Relaxed surfaces of CuClSr2O2 (R-3m)

Miller indices refer to the conventional cell with roughly a = 4.0 Å, c = 25.4 Å. A slab's termination, or an adsorbate's site, needn't be the most stable one. Unless it was free, the lattice is the bulk crystal's, which may come from another functional.

A (0001) slab (4 Cl, 4 Cu, 8 O and 8 Sr atoms), relaxed in r2SCAN+rVV10:
24
Lattice="3.9949 0 0 0 6.9194 0 0 0 33.5846" pbc="T T F"
Cl 0 0.205 7.885
Sr 1.997 5.862 9.66
Sr 0 2.216 9.961
O 0 4.591 10.316
O 1.997 1.138 10.597
Cu 0 4.635 12.123
Cu 1.997 1.115 12.375
O 0 4.637 13.923
O 1.997 1.134 14.159
Sr 1.997 3.487 14.62
Sr 0 6.889 14.762
Cl 0 2.378 16.781
Cl 1.997 5.695 16.804
Sr 1.997 1.183 18.822
Sr 0 4.586 18.964
O 0 0.02 19.426
O 1.997 3.436 19.662
Cu 0 0.038 21.21
Cu 1.997 3.438 21.461
O 0 0.016 22.987
O 1.997 3.482 23.268
Sr 1.997 5.857 23.623
Sr 0 2.211 23.924
Cl 1.997 0.948 25.7

A (0001) slab (2 Cl, 2 Cu, 4 O and 4 Sr atoms), relaxed in r2SCAN+rVV10 with the first 6 atoms held:
12
Lattice="3.9949 0 0 -1.9974 3.4597 0 0 0 31.4816" pbc="T T F"
Cu 1.997 1.153 12.246
O 1.997 1.153 14.037
Sr 0 0 14.689
Cl 0 2.306 16.792
Sr 1.997 1.153 18.895
O 0 0 19.547
Cl 0 0 7.801
Sr 0 2.306 9.455
O 1.997 1.153 10.521
Cu 0 0 21.333
O 0 0 23.147
Sr 0 2.306 23.705
